Relaxed point defects in Cu4Al4Si7Se10S8 (P1)

Each is one defect in a periodic cell, named by the atoms that it adds and removes. Nearby atoms may have rearranged, and its site needn't be the most stable one. Unless it was free, the lattice is the bulk crystal's, which may come from another functional.

One Cu vacancy (Al8Cu7S16Se20Si14, charge -1), loosely relaxed in r2SCAN:
65
Lattice="7.5808 7.5804 -0.0076 -7.5822 7.5819 0.0017 1.8863 -1.8992 12.9852" pbc="T T T"
Si 0.012 15.14 0
Se -0.156 3.763 0.064
Se -0.143 11.367 0.095
Si -0.007 5.618 1.411
Si -0.004 9.495 1.427
Si 0.017 1.918 1.454
Si 0.01 13.226 1.462
Se 1.929 1.817 2.647
Se 1.911 5.669 2.644
Se 5.622 5.68 2.638
Se -1.967 9.45 2.625
Se 1.983 9.505 2.585
Se 5.577 9.459 2.58
Se -1.919 5.666 2.651
Se -5.74 5.796 2.761
Al 1.79 3.723 4.046
Cu -1.833 3.74 4.112
Al -1.81 7.56 4.111
Cu 1.857 7.615 4.086
Al 5.789 7.594 4.085
Cu -1.841 11.353 4.111
Al 1.835 11.41 4.053
S -3.816 3.834 5.304
S 3.737 3.846 5.277
S -3.735 7.481 5.264
S 3.825 7.499 5.283
S -0.001 0.091 5.418
S 0.024 7.639 5.438
S 0.022 11.282 5.428
S 0.006 3.728 5.454
Si -3.757 5.697 6.384
Si 3.786 5.67 6.4
Si -0.028 1.866 6.525
Si 0.016 9.468 6.544
S -5.578 5.693 7.531
S 1.978 5.692 7.549
S 5.608 5.65 7.53
S -1.959 5.643 7.559
S -1.837 1.931 7.7
S 1.803 1.866 7.679
S 1.836 9.444 7.69
S -1.812 9.5 7.679
Cu -1.925 7.512 8.849
Cu 5.657 7.51 8.837
Al 1.922 -0.076 8.869
Al -1.907 3.848 8.922
Cu 1.93 3.836 8.865
Al 5.678 3.849 8.896
Al 1.921 7.505 8.896
Cu 1.948 11.436 8.859
Se 0.003 0.01 10.3
Se -0.003 7.601 10.315
Se 0.017 11.34 10.325
Se 3.806 3.676 10.392
Se 0.015 3.763 10.351
Se -3.792 7.679 10.37
Se 3.8 7.68 10.371
Se 3.804 11.27 10.412
Si 3.846 5.683 11.532
Si -3.753 5.697 11.56
Si -0.034 5.692 11.578
Si 7.547 5.685 11.559
Se -1.899 5.827 12.922
Se 5.682 5.801 12.913
Si 1.921 5.65 12.975

One Al vacancy (Al7Cu8S16Se20Si14, charge +1), loosely relaxed in r2SCAN:
65
Lattice="7.5808 7.5804 -0.0076 -7.5822 7.5819 0.0017 1.8863 -1.8992 12.9852" pbc="T T T"
Se -0.126 3.767 0.068
Se -0.12 11.361 0.054
Si -0.033 1.897 1.417
Si 0.023 5.629 1.409
Si 0.003 9.492 1.415
Si -0.016 13.214 1.416
Se 1.96 1.864 2.582
Se -5.67 5.685 2.649
Se -1.903 5.674 2.642
Se 1.947 5.657 2.638
Se 5.586 9.436 2.619
Se -1.984 9.472 2.589
Se 1.988 9.486 2.589
Se 5.642 5.658 2.652
Al 1.829 3.745 4.072
Cu -1.843 3.755 4.105
Al 5.78 7.549 4.1
Cu -5.738 7.595 4.134
Al -1.803 7.595 4.073
Cu 1.897 7.59 4.1
Cu -1.848 11.332 4.146
Al 1.787 11.362 4.092
S 3.739 3.843 5.348
S -3.826 3.858 5.292
S -3.743 7.511 5.309
S 0.015 3.664 5.425
S 3.856 7.474 5.367
S 0.021 7.676 5.39
S 7.573 7.578 5.491
S -0.003 11.324 5.474
Si -3.766 5.676 6.427
Si 3.641 5.659 6.487
Si 0.018 1.856 6.566
Si -0.022 9.468 6.577
S -1.922 5.644 7.533
S 1.785 5.769 7.527
S -5.561 5.678 7.589
S -1.827 1.918 7.672
S 1.834 1.865 7.708
S 1.849 9.478 7.677
S -1.693 9.549 7.813
S 5.211 5.486 8.037
Cu -1.85 7.57 8.76
Cu 5.555 7.564 8.848
Al 1.925 -0.077 8.924
Al -1.869 3.844 8.899
Cu 1.907 3.927 8.854
Al 1.879 7.582 8.918
Cu 1.86 11.434 8.999
Se 4.178 4.233 9.683
Se 7.549 7.529 10.294
Se -3.76 3.749 10.394
Se 0.056 3.704 10.364
Se -0.043 7.569 10.36
Se -3.749 7.733 10.356
Se 3.744 7.893 10.421
Se -0.004 11.198 10.366
Si 3.855 5.847 11.433
Si 7.53 5.575 11.501
Si -3.738 5.758 11.539
Si -0.043 5.646 11.588
Se 5.641 5.697 12.849
Si 1.938 5.644 12.932
Se -1.905 5.745 12.934
Si 1.894 13.221 12.946

One Al vacancy (Al7Cu8S16Se20Si14, charge -1), loosely relaxed in r2SCAN:
65
Lattice="7.5808 7.5804 -0.0076 -7.5822 7.5819 0.0017 1.8863 -1.8992 12.9852" pbc="T T T"
Se 0.001 3.709 0.044
Si 0.029 7.49 0.037
Se -0.371 11.209 0.223
Si 0.047 1.89 1.425
Si -0.045 13.177 1.422
Si -0.12 5.554 1.461
Si 0.12 9.4 1.557
Se 2.176 9.56 2.533
Se 2.004 1.843 2.645
Se -5.682 5.713 2.598
Se -1.954 5.738 2.621
Se 1.888 5.669 2.634
Se 5.638 9.447 2.588
Se 5.619 5.647 2.667
Se -1.478 9.123 3.324
Cu -1.853 3.836 4.031
Cu 1.877 7.668 4.042
Al 1.807 3.768 4.057
Al 5.744 7.589 4.077
Cu -1.742 11.356 4.133
Al 1.911 11.417 4.066
Cu -5.771 7.553 4.203
S -0.2 8.07 4.927
S -3.799 3.854 5.319
S 3.751 3.852 5.283
S -3.806 7.493 5.302
S 3.791 7.518 5.292
S -0.014 3.686 5.399
S 7.514 7.62 5.469
S 0.105 11.516 5.472
Si 3.747 5.675 6.396
Si -3.829 5.763 6.375
Si -0.017 1.892 6.548
Si -0.009 9.64 6.464
S -1.964 5.673 7.5
S 1.891 5.715 7.479
S -5.593 5.644 7.63
S 5.548 5.669 7.552
S 1.793 9.416 7.617
S -1.812 9.541 7.629
S -1.836 1.947 7.696
S 1.803 1.871 7.688
Cu 1.89 3.877 8.837
Cu -1.918 7.528 8.795
Cu 5.636 7.537 8.849
Al 1.922 -0.085 8.879
Al -1.911 3.901 8.885
Al 5.653 3.853 8.902
Al 1.862 7.498 8.875
Cu 1.925 11.351 8.897
Se -0.011 0.019 10.299
Se 0 3.781 10.344
Se -0.035 7.608 10.317
Se 3.748 7.68 10.348
Se 3.761 3.692 10.368
Se -3.774 7.674 10.363
Se -0.018 11.318 10.351
Se 3.818 11.252 10.407
Si 3.813 5.691 11.535
Si 7.53 5.692 11.546
Si -3.741 5.687 11.552
Si -0.027 5.698 11.597
Se -1.893 5.797 12.942
Se 5.667 5.808 12.898
Si 1.892 13.209 12.965

One Al vacancy (Al7Cu8S16Se20Si14, charge -3), loosely relaxed in r2SCAN:
65
Lattice="7.5808 7.5804 -0.0076 -7.5822 7.5819 0.0017 1.8863 -1.8992 12.9852" pbc="T T T"
Se -0.138 3.77 0.064
Se -0.249 11.376 0.07
Si 0.001 1.913 1.423
Si 0.004 5.658 1.386
Si -0.052 9.5 1.408
Si -0.039 13.248 1.402
Se 1.964 9.515 2.534
Se 1.979 1.926 2.612
Se 1.938 5.681 2.598
Se 5.62 9.46 2.63
Se 1.89 13.254 2.64
Se -1.909 5.684 2.653
Se 5.657 5.69 2.691
Se -1.995 9.476 2.654
Cu 1.864 7.628 4.029
Cu -1.833 3.769 4.122
Al 1.846 3.817 4.097
Cu -5.738 7.615 4.105
Al -1.788 7.587 4.113
Al 5.752 7.591 4.136
Al 1.78 11.335 4.086
Cu -1.841 11.355 4.166
S -3.837 3.853 5.278
S 3.74 3.904 5.301
S -3.755 7.477 5.286
S 3.794 7.538 5.255
S 0.023 3.723 5.442
S 0.049 7.627 5.38
S 0.011 0.096 5.46
S 0.026 11.252 5.456
Si -3.805 5.664 6.44
Si 3.876 5.736 6.501
Si 0.026 1.912 6.596
Si -0.071 9.412 6.624
S -1.975 5.629 7.535
S 1.972 5.73 7.542
S 5.594 5.603 7.552
S -5.605 5.68 7.574
S -1.808 1.929 7.702
S 1.845 1.899 7.718
S 1.832 9.438 7.681
S -1.814 9.498 7.659
Cu -1.887 7.542 8.763
Cu 5.615 7.465 8.79
Al 1.897 -0.064 8.913
Al -1.915 3.851 8.93
Cu 2.012 3.916 8.929
Al 1.947 7.523 8.907
Cu 1.834 11.418 8.928
Se 0.011 3.773 10.331
Se -0.012 7.607 10.302
Se 7.566 7.582 10.296
Se -3.761 7.676 10.34
Se 3.794 7.69 10.394
Se -0.047 11.316 10.362
Se 3.791 11.272 10.397
Se 3.808 3.7 10.459
Si 3.852 5.615 11.504
Si 7.528 5.589 11.499
Si -3.758 5.705 11.533
Si -0.029 5.705 11.553
Si 1.929 5.681 12.943
Si 9.454 5.679 12.94
Se -1.903 5.821 12.909
Se 5.692 5.867 12.901

One Al vacancy (Al7Cu8S16Se20Si14, charge -2, atomic moments summing to 0.7 μB), relaxed in r2SCAN:
65
Lattice="7.5808 7.5804 -0.0076 -7.5822 7.5819 0.0017 1.8863 -1.8992 12.9852" pbc="T T T"
Se -0.149 3.771 0.05
Se -0.219 11.367 0.067
Si -0.009 1.922 1.423
Si -0.001 5.643 1.391
Si -0.039 9.5 1.413
Si -0.032 13.235 1.404
Se 1.967 9.511 2.543
Se 1.976 1.914 2.596
Se 1.929 5.675 2.599
Se -1.992 9.469 2.637
Se 5.617 9.459 2.633
Se 1.888 13.256 2.644
Se -1.908 5.684 2.658
Se 5.664 5.686 2.686
Cu 1.863 7.622 4.035
Cu -1.832 3.769 4.126
Al 1.848 3.803 4.088
Cu -5.738 7.616 4.109
Al -1.792 7.588 4.114
Al 5.755 7.586 4.133
Al 1.781 11.338 4.09
Cu -1.841 11.346 4.156
S -3.837 3.847 5.285
S 3.743 3.889 5.302
S -3.759 7.486 5.297
S 3.794 7.535 5.26
S 0.028 3.719 5.44
S 0.046 7.627 5.385
S 0.012 0.082 5.466
S 0.019 11.258 5.458
Si -3.802 5.664 6.431
Si 3.872 5.728 6.483
Si 0.027 1.906 6.583
Si -0.077 9.415 6.614
S -1.968 5.635 7.523
S 1.973 5.727 7.547
S 5.571 5.598 7.578
S -5.603 5.678 7.578
S -1.812 1.926 7.688
S 1.843 1.891 7.723
S 1.823 9.441 7.689
S -1.807 9.504 7.677
Cu -1.886 7.538 8.755
Cu 5.607 7.47 8.781
Al 1.909 -0.069 8.915
Al -1.911 3.85 8.897
Al 1.94 7.524 8.908
Cu 2.035 3.919 8.963
Cu 1.781 11.408 8.962
Se 0.022 3.76 10.327
Se -0.019 7.594 10.303
Se 7.562 7.574 10.29
Se -3.751 7.688 10.343
Se 3.899 3.752 10.412
Se 3.797 7.725 10.397
Se -0.11 11.302 10.377
Se 3.774 11.287 10.373
Si 7.531 5.618 11.521
Si -3.762 5.718 11.526
Si 3.856 5.677 11.514
Si -0.023 5.7 11.556
Se -1.905 5.785 12.896
Se 5.692 5.888 12.904
Si 1.924 5.671 12.955
Si 1.886 13.256 12.954

One Si vacancy (Al8Cu8S16Se20Si13, charge +2), loosely relaxed in r2SCAN:
65
Lattice="7.5808 7.5804 -0.0076 -7.5822 7.5819 0.0017 1.8863 -1.8992 12.9852" pbc="T T T"
Se -0.237 3.766 0.02
Se -0.315 11.296 0.191
Si -0.032 5.618 1.389
Si -0.024 9.376 1.429
Si -0.112 2.04 1.46
Si -0.288 12.439 2.126
Se 1.907 1.837 2.504
Se 5.408 5.922 2.529
Se -1.963 5.687 2.62
Se 1.898 5.654 2.596
Se -1.995 9.421 2.639
Se 1.98 9.418 2.568
Se 5.529 9.514 2.615
Se 1.747 13.201 2.677
Cu -1.726 11.512 3.884
Al 1.873 3.748 4.026
Cu -1.804 3.811 4.122
Al -1.818 7.547 4.123
Cu -5.771 7.594 4.087
Cu 1.839 7.565 4.104
Al 1.893 11.264 4.109
Al 5.739 7.685 4.171
S 3.868 3.874 5.188
S -3.775 3.804 5.329
S -3.788 7.466 5.268
S 3.797 7.531 5.336
S 0.076 3.729 5.4
S 0.04 11.281 5.411
S -0.004 0.084 5.459
S -0.003 7.623 5.46
Si -3.788 5.661 6.427
Si 3.829 5.671 6.414
Si 0.042 1.928 6.556
Si -0.002 9.458 6.562
S -5.605 5.679 7.539
S -1.961 5.672 7.543
S 2.011 5.661 7.53
S 5.657 5.654 7.529
S 1.89 1.894 7.632
S -1.793 1.952 7.667
S -1.825 9.542 7.69
S 1.826 9.458 7.677
Al 1.925 -0.047 8.828
Cu -1.879 7.545 8.832
Cu 5.639 7.537 8.799
Cu 1.972 3.833 8.881
Al -1.894 3.867 8.905
Al 5.735 3.882 8.949
Al 1.938 7.498 8.865
Cu 1.929 11.425 8.888
Se 0.011 0.096 10.244
Se 0.024 3.761 10.328
Se 0.024 7.622 10.315
Se -3.778 7.764 10.336
Se 3.844 3.703 10.417
Se 3.806 7.714 10.358
Se 3.798 11.298 10.42
Se 0.069 11.406 10.413
Si -3.591 5.773 11.374
Si -0.017 5.692 11.536
Si 3.895 5.719 11.522
Si 7.601 5.826 11.553
Si 1.936 5.616 12.938
Se -1.914 5.849 12.893
Se 5.734 5.939 12.904

One Si vacancy (Al8Cu8S16Se20Si13, charge +4), loosely relaxed in r2SCAN:
65
Lattice="7.5808 7.5804 -0.0076 -7.5822 7.5819 0.0017 1.8863 -1.8992 12.9852" pbc="T T T"
Se -0.258 3.763 0.239
Se -0.279 11.329 0.185
Si 0 5.696 1.429
Si -0.041 9.417 1.429
Si -0.266 12.46 2.124
Si -0.26 2.669 2.204
Se 5.386 5.859 2.53
Se 1.819 1.885 2.647
Se -1.964 5.724 2.622
Se 5.346 9.296 2.56
Se -2.02 9.421 2.627
Se 1.957 9.425 2.574
Se 1.919 5.685 2.661
Se 1.753 13.217 2.711
Cu -1.7 3.7 3.906
Cu -1.705 11.492 3.904
Al 1.92 3.793 4.136
Cu -5.776 7.589 4.149
Al -1.805 7.578 4.135
Cu 1.866 7.595 4.135
Al 1.912 11.259 4.122
Al 5.7 7.577 4.217
S -3.665 3.805 5.247
S 3.911 3.862 5.253
S -3.763 7.48 5.285
S 0.025 3.696 5.436
S 3.793 7.528 5.409
S 0.04 11.246 5.432
S 0.012 7.59 5.462
S 7.549 7.593 5.473
Si -3.722 5.649 6.379
Si 3.827 5.663 6.452
Si 0.016 1.858 6.557
Si 0.001 9.409 6.564
S 1.991 5.635 7.522
S -5.565 5.683 7.465
S 1.896 1.905 7.568
S -1.919 5.606 7.55
S 5.65 5.58 7.589
S -1.783 1.792 7.74
S -1.832 9.348 7.721
S 1.84 9.467 7.656
Al 1.993 -0.037 8.72
Al 1.947 7.498 8.806
Cu 1.974 11.452 8.806
Al 5.624 3.714 8.897
Al -1.858 3.751 8.893
Cu 1.956 3.807 8.861
Cu -1.967 7.356 9.044
Cu 5.842 7.365 9.049
Se 0.05 3.746 10.344
Se 0.073 7.617 10.301
Se 3.786 7.726 10.33
Se 0.036 11.469 10.269
Se 0.227 0.264 10.375
Se 3.779 3.687 10.44
Se -3.772 3.851 10.381
Se -3.901 7.933 10.416
Si -3 5.939 10.814
Si 6.862 5.911 10.826
Si 3.773 5.732 11.503
Si 0.05 5.689 11.55
Se 5.694 5.955 12.738
Se -1.877 5.954 12.762
Si 1.929 5.652 12.971

One Si vacancy (Al8Cu8S16Se20Si13, charge -2), loosely relaxed in r2SCAN:
65
Lattice="7.5808 7.5804 -0.0076 -7.5822 7.5819 0.0017 1.8863 -1.8992 12.9852" pbc="T T T"
Si 0.021 7.575 0.018
Se -0.145 11.283 -0.003
Se -0.144 3.757 0.066
Si 0.028 14.945 0.072
Si -0.014 1.799 1.306
Si -0.014 9.593 1.29
Si -0.015 5.626 1.359
Se 1.952 1.864 2.567
Se -1.929 5.672 2.638
Se 1.905 5.687 2.627
Se 5.629 9.397 2.609
Se -1.973 9.468 2.607
Se 1.956 9.517 2.599
Se 6.351 5.622 2.807
Se 1.212 13.321 2.812
Al 1.805 3.746 4.012
Al -1.812 7.607 4.045
Cu -1.838 3.731 4.068
Cu 1.831 7.639 4.082
Al 5.867 7.562 4.118
Cu -1.847 11.327 4.136
Al 1.706 11.352 4.087
Cu -5.743 7.607 4.154
S 3.742 3.839 5.247
S -3.868 3.889 5.21
S 3.852 7.452 5.219
S -3.759 7.504 5.271
S 0.014 3.747 5.41
S -0.013 7.613 5.44
S -0.021 11.233 5.532
S 0.022 0.138 5.558
Si -3.809 5.675 6.391
Si 3.791 5.656 6.387
Si 0.007 1.971 6.603
Si 0 9.414 6.597
S -1.979 5.638 7.498
S 5.601 5.637 7.515
S -5.601 5.701 7.548
S 1.985 5.697 7.536
S 1.837 1.92 7.72
S -1.839 1.983 7.692
S 1.841 9.413 7.701
S -1.829 9.482 7.71
Cu -1.923 7.469 8.822
Cu 5.644 7.518 8.789
Al 1.922 -0.051 8.902
Al -1.943 3.894 8.944
Cu 1.944 3.888 8.913
Al 5.694 3.851 8.92
Al 1.935 7.489 8.926
Cu 1.933 11.42 8.869
Se -0.03 0.029 10.248
Se -0.004 3.792 10.345
Se -0.018 7.588 10.278
Se -3.763 7.713 10.324
Se 0.012 11.374 10.338
Se 3.823 3.705 10.415
Se 3.826 7.679 10.357
Se 3.792 11.301 10.413
Si -3.855 5.748 11.579
Si -0.039 5.717 11.594
Si 3.839 5.709 11.568
Si 7.662 5.735 11.59
Se 5.722 5.84 12.875
Se -1.933 5.851 12.887

One Si vacancy (Al8Cu8S16Se20Si13, charge -4), loosely relaxed in r2SCAN:
65
Lattice="7.5808 7.5804 -0.0076 -7.5822 7.5819 0.0017 1.8863 -1.8992 12.9852" pbc="T T T"
Si 0.015 7.558 -0.004
Se -0.127 3.72 0.059
Se -0.123 11.459 0.076
Si -0.031 1.327 1.075
Si -0.022 13.763 1.149
Si -0.006 5.556 1.346
Si -0.006 9.593 1.348
Se 1.962 1.852 2.545
Se -5.698 5.749 2.622
Se -1.914 5.672 2.648
Se 1.893 5.678 2.65
Se 5.702 5.71 2.631
Se 5.627 9.431 2.566
Se -1.971 9.487 2.599
Se 1.961 9.5 2.586
Al 1.799 3.689 3.977
Al -1.822 7.595 4.039
Al 5.727 7.599 4.018
Al 1.798 11.437 3.987
Cu -1.817 3.713 4.071
Cu -5.732 7.628 4.115
Cu 1.841 7.616 4.094
Cu -1.818 11.391 4.078
S -3.839 3.88 5.252
S 3.74 3.858 5.252
S -3.735 7.513 5.308
S 3.81 7.507 5.314
S -0.036 0.073 5.434
S 0.028 3.692 5.422
S -0.021 7.673 5.427
S 0.023 11.305 5.426
Si -3.79 5.679 6.42
Si 3.78 5.663 6.4
Si 0.001 1.879 6.557
Si 0.008 9.493 6.554
S -1.965 5.632 7.54
S 5.59 5.642 7.541
S -5.589 5.704 7.569
S 1.971 5.695 7.55
S 1.825 1.847 7.691
S -1.805 1.929 7.72
S 1.829 9.447 7.69
S -1.796 9.536 7.711
Cu -1.936 7.505 8.847
Cu 1.933 3.832 8.867
Al 1.923 7.511 8.914
Cu 5.705 7.491 8.87
Cu 1.929 11.432 8.916
Al 1.92 -0.071 8.981
Al -1.95 3.86 8.972
Al 5.733 3.88 8.984
Se 0.014 3.761 10.337
Se 7.591 7.535 10.349
Se -0.002 7.597 10.303
Se 3.802 3.679 10.394
Se -3.769 7.646 10.377
Se 3.803 7.676 10.364
Se 3.799 11.282 10.427
Se 0.029 11.382 10.399
Si -0.058 5.687 11.592
Si 3.85 5.683 11.568
Si -4.035 5.7 11.831
Si 7.837 5.697 11.908
Se -1.888 5.813 12.925
Se 5.641 5.806 12.943

One Si vacancy (Al8Cu8S16Se20Si13, charge +1, atomic moments summing to 0.5 μB), loosely relaxed in r2SCAN:
65
Lattice="7.5808 7.5804 -0.0076 -7.5822 7.5819 0.0017 1.8863 -1.8992 12.9852" pbc="T T T"
Se -0.216 3.785 0.058
Se -0.302 11.304 0.191
Si -0.113 1.961 1.435
Si -0.04 5.627 1.391
Si -0.024 9.381 1.43
Si -0.285 12.456 2.123
Se 1.938 1.867 2.526
Se 5.417 5.947 2.529
Se -1.974 5.7 2.625
Se 1.887 5.668 2.611
Se -1.996 9.436 2.641
Se 1.98 9.429 2.57
Se 5.522 9.57 2.664
Se 1.745 13.218 2.685
Cu -1.723 11.532 3.876
Al 1.87 3.743 4.017
Cu -5.762 7.627 4.082
Al -1.828 7.553 4.117
Cu 1.839 7.575 4.108
Al 1.897 11.277 4.111
Cu -1.784 3.856 4.152
Al 5.734 7.736 4.162
S 3.874 3.892 5.187
S -3.778 3.824 5.336
S -3.789 7.475 5.273
S 3.798 7.54 5.339
S -0.004 0.09 5.45
S 0.092 3.742 5.422
S 0.043 11.281 5.412
S -0.01 7.629 5.451
Si -3.796 5.671 6.435
Si 3.832 5.681 6.413
Si 0.055 1.929 6.553
Si -0.008 9.456 6.559
S -5.615 5.694 7.54
S -1.959 5.671 7.531
S 2.017 5.667 7.536
S 5.657 5.663 7.531
S 1.898 1.893 7.64
S -1.776 1.945 7.663
S 1.818 9.444 7.674
S -1.835 9.536 7.669
Cu -1.873 7.54 8.82
Cu 5.647 7.537 8.819
Al 1.949 -0.041 8.85
Cu 1.987 3.836 8.883
Al -1.892 3.864 8.895
Al 5.724 3.873 8.928
Al 1.939 7.495 8.884
Cu 1.932 11.423 8.866
Se 0.023 0.071 10.257
Se 0.03 3.769 10.311
Se 0.017 7.617 10.317
Se -3.759 7.705 10.333
Se 3.856 3.693 10.42
Se 3.812 7.707 10.377
Se 3.814 11.24 10.36
Se 0.06 11.376 10.368
Si -3.798 5.695 11.434
Si -0.051 5.685 11.547
Si 3.893 5.707 11.535
Si 7.69 5.774 11.53
Si 1.919 5.623 12.943
Se -1.969 5.789 12.851
Se 5.782 5.904 12.86

One Si vacancy (Al8Cu8S16Se20Si13, charge +3, atomic moments summing to 0.6 μB), loosely relaxed in r2SCAN:
65
Lattice="7.5808 7.5804 -0.0076 -7.5822 7.5819 0.0017 1.8863 -1.8992 12.9852" pbc="T T T"
Se -0.236 3.75 0.219
Se -0.276 11.325 0.188
Si -0.01 5.683 1.417
Si -0.042 9.41 1.428
Si -0.265 12.44 2.141
Si -0.235 2.704 2.221
Se 5.391 5.866 2.532
Se 5.363 9.297 2.545
Se 1.846 1.863 2.624
Se -1.973 5.726 2.615
Se -2.023 9.429 2.627
Se 1.956 9.429 2.574
Se 1.909 5.681 2.659
Se 1.758 13.223 2.704
Cu -1.699 3.703 3.911
Cu -1.708 11.489 3.909
Al 1.913 3.768 4.113
Cu -5.775 7.589 4.147
Al -1.811 7.576 4.125
Cu 1.862 7.593 4.128
Al 1.908 11.27 4.116
Al 5.703 7.594 4.207
S -3.68 3.81 5.247
S 3.898 3.86 5.246
S -3.765 7.478 5.284
S 0.033 3.694 5.437
S 3.791 7.523 5.397
S 0.041 11.247 5.433
S -0.032 0.027 5.479
S 0.007 7.598 5.453
Si -3.729 5.647 6.383
Si 3.824 5.66 6.445
Si 0.017 1.867 6.571
Si -0.001 9.413 6.568
S -1.917 5.599 7.525
S 1.993 5.638 7.526
S -5.567 5.682 7.475
S 1.897 1.899 7.58
S 5.649 5.584 7.567
S -1.821 9.366 7.728
S 1.84 9.45 7.657
S -1.779 1.811 7.75
Al 1.995 -0.042 8.748
Al 1.948 7.49 8.828
Cu 1.967 11.433 8.802
Al 5.648 3.733 8.906
Al -1.881 3.772 8.913
Cu 1.954 3.807 8.866
Cu -1.955 7.347 9.031
Cu 5.824 7.364 9.043
Se 0.046 3.757 10.346
Se 0.078 7.635 10.311
Se 3.786 7.735 10.342
Se 0.047 11.472 10.281
Se 0.236 0.261 10.384
Se 3.788 3.693 10.435
Se -3.792 3.837 10.39
Se -3.913 7.915 10.426
Si -2.94 5.923 10.782
Si 6.805 5.917 10.798
Si 3.785 5.734 11.51
Si 0.031 5.7 11.558
Se -1.889 5.941 12.787
Se 5.698 5.947 12.759
Si 1.924 5.646 12.964

One Si vacancy (Al8Cu8S16Se20Si13, charge -1, atomic moments summing to 0.4 μB), loosely relaxed in r2SCAN:
65
Lattice="7.5808 7.5804 -0.0076 -7.5822 7.5819 0.0017 1.8863 -1.8992 12.9852" pbc="T T T"
Si 0.027 7.575 0.02
Se -0.161 3.75 0.087
Si -0.025 9.602 1.284
Si -0.024 1.886 1.423
Si -0.024 5.635 1.381
Se 1.963 1.879 2.595
Se 1.907 5.687 2.622
Se 5.604 9.423 2.642
Se -1.979 9.478 2.602
Se 1.953 9.524 2.575
Se -1.935 5.664 2.656
Se 6.388 5.682 2.717
Se 1.256 13.355 2.77
Al 1.82 3.774 4.045
Al -1.813 7.615 4.044
Cu -1.837 3.748 4.118
Cu 1.834 7.645 4.063
Al 5.875 7.56 4.126
Cu -1.818 11.369 4.087
Al 1.714 11.363 4.057
Cu -5.728 7.607 4.166
S -3.882 3.89 5.219
S 3.776 3.861 5.235
S 3.858 7.46 5.214
S -3.751 7.508 5.284
S 0.027 3.738 5.438
S -0.008 7.622 5.427
S -0.015 11.259 5.506
S 0.033 0.124 5.557
Si -3.809 5.676 6.397
Si 3.799 5.669 6.389
Si 0.021 1.951 6.615
Si -0.009 9.428 6.571
S -1.984 5.637 7.513
S 5.609 5.64 7.524
S 1.986 5.695 7.524
S -5.604 5.693 7.556
S 1.847 1.895 7.743
S -1.828 1.958 7.699
S 1.824 9.413 7.693
S -1.842 9.479 7.689
Cu -1.939 7.478 8.834
Cu 5.645 7.514 8.816
Al 1.923 -0.078 8.918
Al 5.674 3.838 8.904
Al -1.93 3.873 8.933
Cu 1.945 3.888 8.9
Al 1.917 7.483 8.92
Cu 1.937 11.41 8.864
Se 0.001 3.779 10.342
Se -0.033 7.578 10.284
Se 7.555 7.589 10.287
Se 0.006 11.322 10.327
Se 3.815 3.681 10.41
Se -3.773 7.672 10.379
Se 3.811 7.669 10.361
Se 3.795 11.245 10.411
Si -3.769 5.672 11.552
Si -0.016 5.701 11.588
Si 3.82 5.69 11.553
Si 7.545 5.67 11.551
Si 1.89 -1.884 12.942
Se -1.912 5.791 12.902
Se 5.688 5.8 12.904
Se 1.714 9.38 12.968

One Si vacancy (Al8Cu8S16Se20Si13, charge -3, atomic moments summing to 0.6 μB), relaxed in r2SCAN:
65
Lattice="7.5808 7.5804 -0.0076 -7.5822 7.5819 0.0017 1.8863 -1.8992 12.9852" pbc="T T T"
Si 0.014 7.565 0.009
Se -0.198 3.709 0.088
Se -0.071 11.474 0.116
Si -0.181 1.473 1.219
Si 0.098 13.637 1.298
Si -0.023 5.568 1.357
Si -0.009 9.584 1.372
Se 1.915 1.849 2.514
Se 1.896 5.669 2.628
Se -1.991 9.494 2.592
Se 1.953 9.484 2.605
Se -5.621 5.709 2.707
Se -1.919 5.674 2.664
Se 5.741 5.701 2.657
Se 5.534 9.456 2.658
Al 1.804 3.692 3.97
Al -1.823 7.605 4.042
Cu -1.826 3.755 4.123
Cu 1.831 7.591 4.094
Al 5.729 7.581 4.065
Cu -5.703 7.661 4.114
Cu -1.817 11.374 4.096
Al 1.816 11.385 4.052
S 3.739 3.846 5.249
S -3.827 3.857 5.312
S -3.728 7.527 5.317
S 3.798 7.484 5.316
S -0.009 0.068 5.432
S 0.045 3.704 5.416
S -0.026 7.663 5.43
S 0.019 11.294 5.448
Si 3.766 5.646 6.409
Si -3.784 5.687 6.424
Si 0.027 1.884 6.535
Si -0.003 9.478 6.565
S 5.59 5.638 7.533
S -1.952 5.655 7.532
S -5.593 5.712 7.553
S 1.96 5.679 7.561
S -1.797 1.935 7.658
S 1.855 1.866 7.666
S 1.813 9.434 7.699
S -1.806 9.531 7.723
Cu 5.653 7.51 8.816
Al 1.935 -0.052 8.933
Cu 1.961 3.823 8.883
Al -1.903 3.85 8.909
Cu -1.926 7.506 8.857
Al 1.903 7.498 8.921
Cu 1.918 11.436 8.889
Al 5.744 3.883 8.979
Se -0.019 0.069 10.26
Se 0.024 3.773 10.322
Se -0.015 7.606 10.333
Se 3.83 11.181 10.325
Se 3.831 3.678 10.414
Se -3.783 7.595 10.381
Se 3.797 7.671 10.356
Se 0.052 11.471 10.4
Si -0.06 5.68 11.594
Si 3.846 5.691 11.566
Si -4.016 5.553 11.656
Si 7.81 5.873 11.761
Se -1.944 5.727 12.865
Se 5.684 5.871 12.889
